Relaxed structures from a DFT study of B on Y's site in YAl3N4 (Cm)

They can include metastable forms and reference structures, such as a clean host or a free molecule. Learned potentials proposed many of the starting structures, and made any amorphous part.

A periodic cell (Al27BN36Y8, charge +2), relaxed in HSE06:
72
Lattice="0 -9.8123 0 9.1326 0 5.0285 -8.6343 -4.9061 5.0669" pbc="T T T"
Y 0.052 -6.814 0.128
Y 0.051 -3.011 0.123
N 0.089 -9.05 1.095
N 0.132 -4.912 1.144
N 0.091 -0.783 1.102
Al 1.803 -4.911 2.018
Al 1.972 -8.322 2.077
Al 1.966 -1.503 2.077
Al -1.327 -4.914 2.307
Al -1.437 -11.308 2.409
Al -1.44 -8.335 2.409
N -1.14 -6.63 3.234
N -1.14 -3.2 3.237
N 4.754 -4.917 3.428
N -1.259 -9.82 3.514
N 4.794 -8.227 3.495
N 4.796 -1.607 3.494
N 1.314 -8.225 3.861
N 1.287 -4.913 3.88
N 1.314 -1.6 3.863
N -4.681 -9.819 3.999
N -4.649 -6.518 4.003
N -4.65 -3.306 4.002
Al 0.437 -6.572 4.364
Al 0.437 -3.253 4.366
Al -5.557 -11.476 4.483
Al 0.394 -9.819 4.489
Al -5.557 -8.162 4.484
Al 6.419 -8.208 4.494
Al 6.403 -4.913 4.475
Al 6.418 -1.62 4.494
Al -5.596 -4.913 4.56
Y -2.625 -6.545 4.992
Y 3.209 -4.913 5.031
Y -2.627 -3.289 4.993
Y -2.761 -9.823 5.126
Y 3.225 -8.175 5.078
Y 3.226 -1.655 5.076
N -2.56 -11.516 6.398
N 3.274 -9.822 6.416
N -2.561 -8.131 6.397
N 0.119 -6.562 6.444
N 3.281 -6.513 6.447
N -2.473 -4.917 6.39
N 0.12 -3.267 6.445
N 3.281 -3.315 6.447
N -5.916 -11.521 6.509
N 0.085 -9.82 6.507
N 5.981 -8.209 6.499
N -5.916 -8.116 6.509
N 5.995 -4.913 6.493
N 5.983 -1.617 6.498
N -5.663 -4.913 6.563
Al 5.017 -6.521 7.149
Al -0.756 -4.914 7.122
Al 5.017 -3.305 7.148
Al -0.838 -11.469 7.157
Al 4.981 -9.819 7.156
Al -0.839 -8.173 7.156
Al 1.783 -6.549 7.543
Al -3.94 -4.917 7.518
Al 1.782 -3.286 7.543
Al -3.99 -11.5 7.556
Al 1.801 -9.824 7.566
Al -3.991 -8.146 7.556
N 1.911 -11.478 8.549
N 1.911 -8.17 8.548
N 1.652 -4.919 8.779
N -1.33 -11.479 9.061
N -1.331 -8.161 9.059
N -1.024 -4.915 9.114
B 0.416 -4.913 9.772

A periodic cell (Al27BN36Y8, charge +1, net moment 1 μB), relaxed in HSE06:
72
Lattice="0 -9.8123 0 9.1326 0 5.0285 -8.6343 -4.9061 5.0669" pbc="T T T"
Y 0.036 -6.693 0.042
Y 0.035 -3.119 0.039
N 0.105 -8.692 1.057
N 0.107 -1.129 1.064
N 0.137 -4.906 1.223
Al 1.868 -8.297 2.022
Al 1.825 -4.906 2.045
Al 1.867 -1.518 2.023
Al -1.369 -11.339 2.373
Al -1.371 -8.293 2.373
Al -1.337 -4.909 2.358
N -1.17 -6.604 3.3
N -1.17 -3.215 3.304
N 4.721 -4.911 3.428
N -1.235 -9.815 3.461
N 4.797 -8.211 3.5
N 4.797 -1.611 3.498
N 1.294 -8.202 3.861
N 1.29 -4.907 3.912
N 1.295 -1.612 3.864
N -4.657 -9.812 3.978
N -4.651 -6.511 4.011
N -4.652 -3.301 4.011
Al 0.419 -6.557 4.393
Al 0.42 -3.256 4.396
Al -5.539 -11.459 4.488
Al 0.394 -9.813 4.456
Al -5.539 -8.166 4.488
Al 6.424 -8.204 4.515
Al 6.359 -4.907 4.46
Al 6.423 -1.611 4.514
Al -5.612 -4.907 4.58
Y -2.647 -6.518 5.026
Y -2.648 -3.303 5.027
Y -2.728 -9.817 5.075
Y 3.212 -8.153 5.053
Y 3.207 -4.906 5.053
Y 3.215 -1.666 5.052
N -2.572 -11.488 6.384
N 3.307 -9.816 6.368
N -2.573 -8.145 6.383
N -5.889 -11.498 6.515
N 0.089 -9.814 6.487
N 5.994 -8.187 6.507
N -5.886 -8.128 6.516
N 0.117 -6.552 6.487
N 3.282 -6.51 6.457
N -2.472 -4.91 6.451
N 5.993 -4.907 6.495
N 0.117 -3.264 6.488
N 3.282 -3.307 6.458
N 5.995 -1.627 6.505
N -5.706 -4.907 6.575
Al -0.854 -11.456 7.142
Al 5.011 -9.813 7.132
Al -0.855 -8.173 7.141
Al 5.023 -6.524 7.156
Al -0.755 -4.908 7.202
Al 5.024 -3.291 7.157
Al -4.016 -11.488 7.539
Al 1.838 -9.818 7.515
Al -4.018 -8.146 7.538
Al -3.975 -4.911 7.54
Al 1.794 -13.101 7.578
Al 1.795 -6.533 7.577
N 1.957 -11.445 8.512
N 1.957 -8.19 8.511
N 1.667 -4.911 8.844
N -1.37 -11.45 9.031
N -1.371 -8.176 9.03
N -1.023 -4.907 9.207
B 0.446 -4.906 9.995

A periodic cell (Al27BN36Y8), relaxed in HSE06:
72
Lattice="0 -9.8123 0 9.1326 0 5.0285 -8.6343 -4.9061 5.0669" pbc="T T T"
B -0.39 -9.82 0.395
N 0.004 -8.567 1.124
N 0.005 -1.26 1.123
N 0.125 -4.916 1.251
Al 1.779 -8.31 2.017
Al 1.781 -1.518 2.018
Al 1.811 -4.914 2.06
Al -1.374 -11.388 2.433
Al -1.374 -8.252 2.435
Al -1.337 -4.916 2.389
N -1.196 -6.578 3.378
N 4.717 -4.915 3.427
N -1.194 -3.25 3.375
N -1.26 -9.821 3.492
N 4.796 -8.211 3.519
N 4.797 -1.62 3.516
N 1.252 -8.205 3.882
N 1.291 -4.913 3.938
N 1.255 -1.621 3.884
N -4.658 -9.818 3.99
N -4.613 -6.532 4.018
N -4.612 -3.292 4.016
N 7.569 -9.818 4.331
Al 0.406 -6.554 4.437
Al 0.407 -3.272 4.434
Al -5.526 -11.472 4.49
Al 0.363 -9.82 4.475
Al -5.526 -8.166 4.491
Al -5.616 -4.913 4.507
Al 6.352 -4.913 4.472
Al 6.404 -8.188 4.577
Al 6.404 -1.637 4.576
Y 3.188 -8.177 5.03
Y 3.191 -1.65 5.03
Y -8.594 -11.583 5.064
Y -2.746 -9.823 5.093
Y -8.593 -8.059 5.067
Y -2.649 -6.5 5.091
Y 3.223 -4.915 5.059
Y -2.648 -3.332 5.09
N -2.575 -11.491 6.403
N 3.329 -9.82 6.363
N -2.575 -8.154 6.403
N 3.351 -6.555 6.396
N 3.351 -3.273 6.395
N -5.899 -11.508 6.526
N 0.09 -9.82 6.509
N -5.901 -8.131 6.527
N 0.129 -6.565 6.511
N 6.01 -4.913 6.503
N 0.129 -3.264 6.512
N 6 -1.64 6.55
N 6 -8.185 6.552
N -5.752 -4.913 6.575
N -2.433 -4.915 6.556
Al 5.019 -9.818 7.147
Al -0.852 -11.465 7.153
Al -0.852 -8.176 7.153
Al 5.048 -6.543 7.165
Al 5.048 -3.282 7.163
Al -0.685 -4.913 7.29
Al 1.872 -9.821 7.513
Al 1.879 -6.516 7.547
Al 1.879 -3.315 7.546
Al -4.029 -11.495 7.55
Al -4.029 -8.148 7.55
Al -3.992 -4.915 7.57
N 2 -11.455 8.485
N 1.999 -8.188 8.487
N 1.908 -4.915 8.546
N -1.39 -11.453 9.036
N -1.389 -8.184 9.037

A periodic cell (Al27BN36Y8, charge +1, net moment 1 μB), relaxed in HSE06:
72
Lattice="0 -9.8123 0 9.1326 0 5.0285 -8.6343 -4.9061 5.0669" pbc="T T T"
B -0.432 -9.819 0.446
N 0.008 -8.57 1.113
N 0.009 -1.257 1.112
N 0.129 -4.914 1.268
Al 1.784 -8.3 2.018
Al 1.784 -1.526 2.019
Al 1.818 -4.913 2.065
Al -1.378 -11.391 2.434
Al -1.379 -8.249 2.435
Al -1.341 -4.915 2.393
N -1.187 -6.581 3.371
N 4.707 -4.916 3.432
N -1.186 -3.247 3.369
N -1.251 -9.821 3.483
N 4.807 -8.215 3.51
N 4.806 -1.617 3.509
N 1.267 -8.206 3.882
N 1.297 -4.912 3.944
N 1.268 -1.618 3.883
N -4.665 -9.818 3.989
N -4.603 -6.53 4.027
N -4.602 -3.293 4.026
N 7.604 -9.819 4.333
Al 0.417 -6.556 4.417
Al 0.417 -3.268 4.416
Al -5.527 -11.469 4.501
Al 0.37 -9.819 4.476
Al -5.527 -8.168 4.502
Al 6.341 -4.913 4.474
Al 6.409 -8.178 4.572
Al -5.515 -4.912 4.569
Al 6.409 -1.648 4.571
Y 3.206 -8.174 5.021
Y 3.207 -1.655 5.021
Y -8.606 -11.565 5.081
Y -2.746 -9.822 5.082
Y -8.607 -8.075 5.081
Y -2.63 -6.517 5.087
Y 3.221 -4.914 5.065
Y -2.63 -3.314 5.086
N -2.578 -11.482 6.403
N 3.319 -9.82 6.358
N -2.579 -8.163 6.403
N 3.341 -6.555 6.412
N 3.34 -3.274 6.415
N -5.901 -11.509 6.525
N 0.091 -9.819 6.513
N 5.995 -8.184 6.545
N -5.901 -8.128 6.526
N 0.12 -6.568 6.519
N -2.439 -4.915 6.535
N 6 -4.912 6.51
N 0.12 -3.259 6.52
N 5.995 -1.64 6.543
N -5.753 -4.912 6.564
Al 5.012 -9.818 7.147
Al -0.867 -11.449 7.16
Al -0.867 -8.191 7.16
Al 5.053 -6.542 7.17
Al 5.053 -3.284 7.171
Al -0.716 -4.914 7.251
Al 1.843 -13.032 7.49
Al -4.032 -11.493 7.547
Al 1.863 -9.822 7.51
Al -4.032 -8.152 7.547
Al 1.845 -6.612 7.489
Al -3.983 -4.916 7.565
N 2.041 -4.916 8.432
N 1.989 -11.449 8.498
N 1.989 -8.194 8.499
N -1.393 -11.446 9.04
N -1.393 -8.191 9.04

A periodic cell (Al27BN36Y8, charge -2), relaxed in HSE06:
72
Lattice="0 -9.8123 0 9.1326 0 5.0285 -8.6343 -4.9061 5.0669" pbc="T T T"
N 0.125 -8.55 0.951
N 0.143 -4.885 1.283
N 0.139 -1.614 1.382
Al 1.772 -8.32 1.93
Al 1.826 -4.901 2.052
Al 1.796 -1.61 2.074
Al -1.259 -8.33 2.274
Al -1.318 -4.915 2.392
Al -1.316 -1.641 2.417
N -1.168 -6.638 3.3
N -1.204 -9.836 3.441
N -1.257 -3.311 3.448
N 4.792 -8.183 3.457
N 4.676 -4.87 3.463
N 4.798 -1.598 3.517
N 1.281 -8.213 3.831
N 1.288 -4.921 3.931
N -4.591 -9.783 3.961
N -4.609 -6.511 3.99
N 1.341 -1.651 3.996
N -4.67 -13.113 4.052
Al 0.415 -9.84 4.441
Al 0.414 -6.57 4.373
Al 0.381 -3.273 4.447
Al -5.512 -11.418 4.492
Al -5.5 -8.158 4.492
Al 6.444 -8.16 4.456
Al 6.319 -4.855 4.467
Al 6.462 -1.57 4.528
Al -5.637 -4.942 4.594
Y -2.677 -9.784 5.048
Y 3.212 -8.132 4.986
Y -2.625 -6.511 5.005
Y -2.703 -13.095 5.102
Y -8.582 -8.039 5.068
Y 3.173 -4.866 5.104
Y 3.257 -1.683 5.122
N 3.361 -9.758 6.329
N -2.592 -11.415 6.397
N -2.571 -8.126 6.383
N 3.315 -6.525 6.424
N 0.037 -3.251 6.419
N -5.851 -11.476 6.518
N 0.098 -9.786 6.493
N -5.794 -8.168 6.528
N 6.034 -8.182 6.47
N 0.117 -6.539 6.481
N -2.519 -4.934 6.451
N 5.985 -4.893 6.508
N 3.227 -3.304 6.543
N 5.98 -1.641 6.531
N -5.741 -4.943 6.589
Al -0.87 -11.441 7.142
Al 5.062 -9.791 7.111
Al -0.86 -8.15 7.143
Al 5.054 -6.537 7.132
Al -0.791 -4.869 7.18
Al 4.985 -3.293 7.204
Al -4.049 -11.436 7.535
Al 1.898 -9.761 7.488
Al -4.028 -8.131 7.535
Al -4.018 -4.921 7.544
Al 1.834 -6.521 7.583
Al 1.64 -13.075 7.747
N 2.067 -11.318 8.477
N 2.043 -8.173 8.475
N 1.753 -5 8.782
N -1.453 -11.363 9.001
N -1.406 -8.147 9.014
N -1.068 -14.633 9.113
B 0.464 -14.026 9.511
Y 0.522 -11.518 10.005

A periodic cell (Al27BN36Y8, charge +2), relaxed in DD-RSH-CAM:
72
Lattice="0 -9.8123 0 9.1326 0 5.0285 -8.6343 -4.9061 5.0669" pbc="T T T"
Y 0.054 -6.808 0.12
Y 0.053 -3.018 0.116
N 0.087 -9.051 1.093
N 0.089 -0.784 1.1
N 0.128 -4.913 1.15
Al 1.798 -4.911 2.019
Al 1.972 -8.324 2.076
Al 1.966 -1.501 2.076
Al -1.327 -4.915 2.311
Al -1.438 -11.306 2.409
Al -1.441 -8.336 2.409
N -1.142 -6.631 3.24
N -1.143 -3.199 3.242
N 4.756 -4.917 3.435
N -1.258 -9.821 3.511
N 4.799 -8.227 3.496
N 4.8 -1.607 3.495
N 1.316 -8.225 3.859
N 1.284 -4.913 3.879
N 1.316 -1.6 3.861
N -4.681 -9.818 3.997
N -4.653 -6.517 4.004
N -4.653 -3.307 4.003
Al 0.435 -6.573 4.359
Al 0.435 -3.252 4.36
Al -5.558 -11.475 4.48
Al 0.393 -9.819 4.482
Al -5.558 -8.163 4.48
Al 6.421 -8.206 4.494
Al 6.402 -4.913 4.476
Al 6.421 -1.621 4.494
Al -5.6 -4.913 4.564
Y -2.63 -6.546 4.997
Y 3.205 -4.913 5.033
Y -2.631 -3.288 4.998
Y -2.76 -9.822 5.121
Y 3.227 -8.175 5.077
Y 3.228 -1.656 5.075
N -2.559 -11.51 6.396
N 3.278 -9.822 6.412
N -2.56 -8.135 6.396
N 0.119 -6.562 6.449
N 3.281 -6.514 6.446
N -2.473 -4.916 6.392
N 0.119 -3.266 6.45
N 3.28 -3.314 6.445
N -5.919 -11.521 6.508
N 0.086 -9.82 6.506
N 5.981 -8.209 6.503
N -5.92 -8.115 6.508
N 5.993 -4.913 6.499
N 5.983 -1.617 6.502
N -5.663 -4.913 6.57
Al -0.756 -4.914 7.121
Al -0.84 -11.467 7.154
Al 4.979 -9.819 7.154
Al -0.84 -8.174 7.153
Al 5.012 -6.52 7.152
Al 5.012 -3.306 7.152
Al 1.784 -6.553 7.542
Al -3.936 -4.917 7.521
Al 1.784 -3.283 7.543
Al -3.979 -11.498 7.56
Al 1.807 -9.824 7.559
Al -3.979 -8.149 7.561
N 1.916 -11.476 8.545
N 1.915 -8.173 8.544
N 1.652 -4.919 8.779
N -1.332 -11.477 9.059
N -1.332 -8.162 9.057
N -1.022 -4.914 9.112
B 0.416 -4.913 9.772

A periodic cell (Al27BN36Y8, charge +1, net moment 1 μB), relaxed in DD-RSH-CAM:
72
Lattice="0 -9.8123 0 9.1326 0 5.0285 -8.6343 -4.9061 5.0669" pbc="T T T"
Y 0.037 -6.692 0.038
Y 0.036 -3.121 0.035
N 0.104 -8.691 1.057
N 0.105 -1.13 1.064
N 0.133 -4.906 1.225
Al 1.869 -8.299 2.021
Al 1.82 -4.905 2.043
Al 1.868 -1.516 2.022
Al -1.37 -11.338 2.374
Al -1.372 -8.295 2.374
Al -1.335 -4.909 2.361
N -1.17 -6.605 3.303
N -1.17 -3.215 3.307
N 4.725 -4.911 3.433
N -1.235 -9.816 3.46
N 4.801 -8.212 3.501
N 4.801 -1.61 3.499
N 1.295 -8.202 3.86
N 1.289 -4.907 3.91
N 1.296 -1.611 3.862
N -4.657 -9.812 3.977
N -4.653 -6.511 4.011
N -4.654 -3.301 4.011
Al 0.418 -6.558 4.387
Al 0.419 -3.255 4.389
Al -5.541 -11.458 4.485
Al 0.392 -9.813 4.45
Al -5.54 -8.167 4.485
Al 6.425 -8.202 4.515
Al 6.359 -4.907 4.46
Al 6.424 -1.612 4.514
Al -5.614 -4.907 4.583
Y -2.649 -6.518 5.028
Y -2.65 -3.302 5.029
Y -2.728 -9.816 5.074
Y 3.213 -8.154 5.052
Y 3.205 -4.906 5.053
Y 3.216 -1.665 5.051
N -2.572 -11.486 6.383
N 3.307 -9.816 6.367
N -2.573 -8.146 6.382
N -5.891 -11.497 6.515
N 0.088 -9.813 6.489
N 5.993 -8.187 6.51
N -5.888 -8.128 6.516
N 0.116 -6.553 6.492
N 3.282 -6.511 6.454
N -2.472 -4.91 6.45
N 5.992 -4.907 6.501
N 0.116 -3.263 6.493
N 3.281 -3.305 6.456
N 5.994 -1.627 6.509
N -5.705 -4.906 6.579
Al -0.856 -11.455 7.141
Al 5.008 -9.813 7.131
Al -0.857 -8.173 7.14
Al 5.018 -6.523 7.158
Al -0.755 -4.908 7.2
Al 5.019 -3.292 7.159
Al -4.007 -11.487 7.543
Al 1.842 -9.818 7.513
Al -4.009 -8.148 7.542
Al -3.971 -4.911 7.541
Al 1.796 -13.098 7.577
Al 1.797 -6.537 7.576
N 1.96 -11.444 8.511
N 1.96 -8.192 8.51
N 1.67 -4.911 8.844
N -1.37 -11.449 9.031
N -1.371 -8.177 9.029
N -1.022 -4.907 9.206
B 0.445 -4.906 9.995

A periodic cell (Al27BN36Y8), relaxed in DD-RSH-CAM:
72
Lattice="0 -9.8123 0 9.1326 0 5.0285 -8.6343 -4.9061 5.0669" pbc="T T T"
B -0.401 -9.82 0.407
N -0.003 -8.566 1.128
N -0.002 -1.26 1.128
N 0.121 -4.916 1.25
Al 1.778 -8.312 2.017
Al 1.78 -1.515 2.019
Al 1.805 -4.914 2.058
Al -1.378 -11.387 2.437
Al -1.378 -8.254 2.439
Al -1.335 -4.916 2.391
N -1.195 -6.578 3.38
N 4.723 -4.915 3.432
N -1.194 -3.25 3.378
N -1.262 -9.821 3.494
N 4.8 -8.212 3.521
N 4.8 -1.618 3.518
N 1.252 -8.207 3.882
N 1.29 -4.913 3.936
N 1.254 -1.619 3.884
N -4.658 -9.818 3.989
N -4.612 -6.535 4.016
N -4.611 -3.289 4.014
N 7.566 -9.818 4.335
Al 0.406 -6.555 4.43
Al 0.406 -3.272 4.427
Al -5.528 -11.472 4.486
Al 0.36 -9.82 4.471
Al -5.528 -8.167 4.487
Al -5.612 -4.913 4.502
Al 6.354 -4.912 4.472
Al 6.403 -8.186 4.581
Al 6.403 -1.639 4.58
Y 3.189 -8.179 5.029
Y 3.192 -1.648 5.029
Y -8.594 -11.585 5.064
Y -2.749 -9.822 5.095
Y -8.593 -8.057 5.067
Y -2.65 -6.501 5.091
Y 3.222 -4.915 5.057
Y -2.65 -3.331 5.09
N -2.574 -11.49 6.403
N 3.328 -9.82 6.363
N -2.574 -8.155 6.403
N 3.354 -6.558 6.39
N 3.353 -3.272 6.389
N -5.902 -11.507 6.526
N 0.089 -9.82 6.512
N -5.903 -8.131 6.526
N 0.129 -6.565 6.515
N 6.01 -4.913 6.508
N 0.129 -3.263 6.516
N 5.998 -8.185 6.556
N -5.755 -4.913 6.578
N -2.437 -4.915 6.552
N 5.998 -1.64 6.554
Al 5.015 -9.819 7.147
Al -0.854 -11.465 7.154
Al -0.854 -8.176 7.154
Al 5.045 -6.544 7.163
Al 5.045 -3.282 7.162
Al -0.688 -4.913 7.281
Al 1.876 -9.822 7.514
Al 1.887 -6.519 7.543
Al 1.886 -3.313 7.542
Al -4.019 -11.494 7.554
Al -4.018 -8.149 7.554
Al -3.988 -4.915 7.571
N 2.002 -11.456 8.485
N 2.001 -8.188 8.487
N 1.927 -4.915 8.53
N -1.39 -11.453 9.038
N -1.389 -8.183 9.038

A periodic cell (Al27BN36Y8, charge +1, net moment 1 μB), relaxed in DD-RSH-CAM:
72
Lattice="0 -9.8123 0 9.1326 0 5.0285 -8.6343 -4.9061 5.0669" pbc="T T T"
B -0.439 -9.819 0.455
N 0.001 -8.569 1.117
N 0.002 -1.257 1.116
N 0.125 -4.914 1.265
Al 1.782 -8.302 2.018
Al 1.782 -1.524 2.018
Al 1.812 -4.913 2.062
Al -1.381 -11.39 2.437
Al -1.381 -8.25 2.439
Al -1.338 -4.915 2.393
N -1.186 -6.581 3.373
N 4.713 -4.916 3.435
N -1.184 -3.247 3.371
N -1.254 -9.821 3.486
N 4.811 -8.216 3.512
N 4.81 -1.615 3.511
N 1.267 -8.208 3.881
N 1.296 -4.912 3.94
N 1.268 -1.616 3.882
N -4.666 -9.818 3.989
N -4.603 -6.53 4.027
N -4.603 -3.293 4.026
N 7.601 -9.819 4.339
Al 0.417 -6.557 4.41
Al 0.417 -3.267 4.409
Al -5.529 -11.469 4.497
Al 0.366 -9.819 4.472
Al -5.529 -8.168 4.497
Al 6.343 -4.913 4.475
Al 6.409 -8.176 4.576
Al -5.509 -4.912 4.57
Al 6.408 -1.65 4.575
Y 3.207 -8.175 5.019
Y 3.208 -1.654 5.02
Y -8.606 -11.567 5.079
Y -2.748 -9.822 5.084
Y -8.606 -8.072 5.08
Y -2.631 -6.519 5.086
Y 3.219 -4.914 5.061
Y -2.631 -3.312 5.085
N -2.576 -11.481 6.402
N 3.318 -9.82 6.358
N -2.577 -8.163 6.403
N 3.342 -6.556 6.405
N 3.341 -3.274 6.407
N -5.903 -11.509 6.526
N 0.09 -9.819 6.516
N -5.903 -8.128 6.526
N 0.122 -6.569 6.524
N -2.441 -4.915 6.53
N 5.999 -4.912 6.515
N 0.121 -3.259 6.525
N 5.992 -1.641 6.548
N 5.992 -8.184 6.55
N -5.754 -4.912 6.566
Al 5.007 -9.818 7.148
Al -0.869 -11.449 7.162
Al -0.869 -8.191 7.162
Al 5.047 -6.542 7.169
Al -0.719 -4.913 7.244
Al 5.047 -3.284 7.17
Al 1.85 -13.028 7.484
Al 1.867 -9.822 7.511
Al 1.852 -6.616 7.483
Al -4.022 -11.492 7.55
Al -4.023 -8.152 7.551
Al -3.976 -4.915 7.566
N 2.056 -4.916 8.424
N 1.991 -11.45 8.497
N 1.991 -8.193 8.498
N -1.393 -11.446 9.042
N -1.393 -8.191 9.042

A periodic cell (Al27BN36Y8, charge -2), relaxed in DD-RSH-CAM:
72
Lattice="0 -9.8123 0 9.1326 0 5.0285 -8.6343 -4.9061 5.0669" pbc="T T T"
N 0.124 -8.544 0.953
N 0.141 -4.89 1.284
N 0.141 -1.626 1.387
Al 1.772 -8.321 1.932
Al 1.822 -4.903 2.052
Al 1.796 -1.612 2.075
Al -1.26 -8.331 2.276
Al -1.314 -4.916 2.395
Al -1.311 -1.641 2.42
N -1.167 -6.637 3.305
N -1.201 -9.836 3.441
N 4.794 -8.183 3.458
N 4.679 -4.872 3.464
N -1.255 -3.312 3.45
N 4.798 -1.598 3.514
N 1.283 -8.213 3.833
N 1.289 -4.922 3.931
N -4.59 -9.782 3.96
N -4.61 -6.512 3.992
N 1.339 -1.651 3.996
N -4.671 -13.111 4.05
Al 0.414 -9.84 4.438
Al 0.414 -6.57 4.37
Al 0.38 -3.273 4.446
Al -5.513 -11.417 4.488
Al -5.502 -8.159 4.489
Al 6.443 -8.157 4.455
Al 6.319 -4.856 4.464
Al 6.458 -1.572 4.524
Al -5.638 -4.942 4.594
Y -2.678 -9.784 5.046
Y 3.214 -8.132 4.989
Y -2.627 -6.512 5.008
Y -2.703 -13.096 5.1
Y -8.584 -8.043 5.071
Y 3.173 -4.867 5.102
Y 3.256 -1.682 5.119
N 3.36 -9.76 6.329
N -2.591 -11.415 6.394
N -2.571 -8.129 6.382
N 3.313 -6.523 6.423
N -2.52 -4.932 6.449
N 0.035 -3.25 6.42
N -5.851 -11.476 6.518
N 0.097 -9.785 6.497
N -5.795 -8.17 6.53
N 6.032 -8.181 6.473
N 0.114 -6.538 6.487
N 5.984 -4.894 6.512
N 3.229 -3.303 6.535
N 5.981 -1.64 6.534
N -5.743 -4.943 6.592
Al -0.873 -11.44 7.141
Al 5.06 -9.792 7.11
Al -0.864 -8.149 7.144
Al 5.049 -6.535 7.133
Al -0.793 -4.866 7.177
Al 4.982 -3.293 7.203
Al -4.042 -11.436 7.534
Al 1.903 -9.759 7.49
Al -4.024 -8.133 7.535
Al -4.016 -4.92 7.542
Al 1.837 -6.523 7.587
Al 1.646 -13.07 7.741
N 2.068 -11.316 8.477
N 2.043 -8.173 8.478
N 1.756 -4.992 8.779
N -1.454 -11.363 9
N -1.407 -8.148 9.014
N -1.068 -14.627 9.109
B 0.465 -14.031 9.517
Y 0.522 -11.518 10
